Relaxed crystal structures

TlAg2GaSe4 (I-4), relaxed in HSE06+D3:
{"group": "I-4", "cell": {"a": 6.017, "c": 11.436}, "sites": [["Tl", "2a", 0, 0, 0], ["Ag", "2b", 0, 0, 0.5], ["Ag", "2c", 0, 0.5, 0.25], ["Ga", "2d", 0, 0.5, 0.75], ["Se", "8g", 0.232, 0.2638, 0.6331]]}
